Relaxed structures: Ni3In2Sn

In Ni3In2Sn, every Sn atom was replaced by Ag, Sb or Au. Each began in the structure of Ni3In2Sn, and the atoms and the lattice relaxed within its symmetry.

Ni3In2Sn (P6/mmm), relaxed in PBEsol (our DFT code):
{"group": "P6/mmm", "cell": {"a": 5.149, "c": 4.372}, "sites": [["In", "2d", "1/3", "2/3", 0.5], ["Ni", "3f", 0, 0.5, 0], ["Sn", "1a", 0, 0, 0]]}

Ni3In2Sn (P6/mmm), relaxed in SG4 (VASP):
{"group": "P6/mmm", "cell": {"a": 5.152, "c": 4.371}, "sites": [["In", "2d", "1/3", "2/3", 0.5], ["Ni", "3f", 0, 0.5, 0], ["Sn", "1a", 0, 0, 0]]}

Ni3In2Sn (P6/mmm), relaxed in AM05 (VASP):
{"group": "P6/mmm", "cell": {"a": 5.144, "c": 4.368}, "sites": [["In", "2d", "1/3", "2/3", 0.5], ["Ni", "3f", 0, 0.5, 0], ["Sn", "1a", 0, 0, 0]]}

Ni3In2Sn (P6/mmm), relaxed in r2SCAN+SOC (our DFT code):
{"group": "P6/mmm", "cell": {"a": 5.171, "c": 4.399}, "sites": [["In", "2d", "1/3", "2/3", 0.5], ["Ni", "3f", 0, 0.5, 0], ["Sn", "1a", 0, 0, 0]]}

Ni3In2Ag (P6/mmm), relaxed in PBEsol (our DFT code):
{"group": "P6/mmm", "cell": {"a": 5.139, "c": 4.3}, "sites": [["Ag", "1a", 0, 0, 0], ["In", "2d", "1/3", "2/3", 0.5], ["Ni", "3f", 0, 0.5, 0]]}

Ni3In2Ag (P6/mmm), relaxed in SG4 (VASP):
{"group": "P6/mmm", "cell": {"a": 5.142, "c": 4.303}, "sites": [["Ag", "1a", 0, 0, 0], ["In", "2d", "1/3", "2/3", 0.5], ["Ni", "3f", 0, 0.5, 0]]}

Ni3In2Ag (P6/mmm), relaxed in AM05 (VASP):
{"group": "P6/mmm", "cell": {"a": 5.14, "c": 4.297}, "sites": [["Ag", "1a", 0, 0, 0], ["In", "2d", "1/3", "2/3", 0.5], ["Ni", "3f", 0, 0.5, 0]]}

Ni3In2Ag (P6/mmm), relaxed in r2SCAN+SOC (our DFT code):
{"group": "P6/mmm", "cell": {"a": 5.174, "c": 4.316}, "sites": [["Ag", "1a", 0, 0, 0], ["In", "2d", "1/3", "2/3", 0.5], ["Ni", "3f", 0, 0.5, 0]]}

Ni3In2Sb (P6/mmm), relaxed in PBEsol (our DFT code):
{"group": "P6/mmm", "cell": {"a": 5.157, "c": 4.365}, "sites": [["In", "2d", "1/3", "2/3", 0.5], ["Ni", "3f", 0, 0.5, 0], ["Sb", "1a", 0, 0, 0]]}

Ni3In2Sb (P6/mmm), relaxed in SG4 (VASP):
{"group": "P6/mmm", "cell": {"a": 5.156, "c": 4.366}, "sites": [["In", "2d", "1/3", "2/3", 0.5], ["Ni", "3f", 0, 0.5, 0], ["Sb", "1a", 0, 0, 0]]}

Ni3In2Sb (P6/mmm), relaxed in AM05 (VASP):
{"group": "P6/mmm", "cell": {"a": 5.153, "c": 4.361}, "sites": [["In", "2d", "1/3", "2/3", 0.5], ["Ni", "3f", 0, 0.5, 0], ["Sb", "1a", 0, 0, 0]]}

Ni3In2Sb (P6/mmm), relaxed in r2SCAN+SOC (our DFT code):
{"group": "P6/mmm", "cell": {"a": 5.185, "c": 4.391}, "sites": [["In", "2d", "1/3", "2/3", 0.5], ["Ni", "3f", 0, 0.5, 0], ["Sb", "1a", 0, 0, 0]]}

Ni3In2Au (P6/mmm), relaxed in SG4 (VASP):
{"group": "P6/mmm", "cell": {"a": 5.108, "c": 4.341}, "sites": [["Au", "1a", 0, 0, 0], ["In", "2d", "1/3", "2/3", 0.5], ["Ni", "3f", 0, 0.5, 0]]}

Ni3In2Au (P6/mmm), relaxed in AM05 (VASP):
{"group": "P6/mmm", "cell": {"a": 5.106, "c": 4.335}, "sites": [["Au", "1a", 0, 0, 0], ["In", "2d", "1/3", "2/3", 0.5], ["Ni", "3f", 0, 0.5, 0]]}

Ni3In2Au (P6/mmm), relaxed in r2SCAN+SOC (our DFT code):
{"group": "P6/mmm", "cell": {"a": 5.127, "c": 4.367}, "sites": [["Au", "1a", 0, 0, 0], ["In", "2d", "1/3", "2/3", 0.5], ["Ni", "3f", 0, 0.5, 0]]}
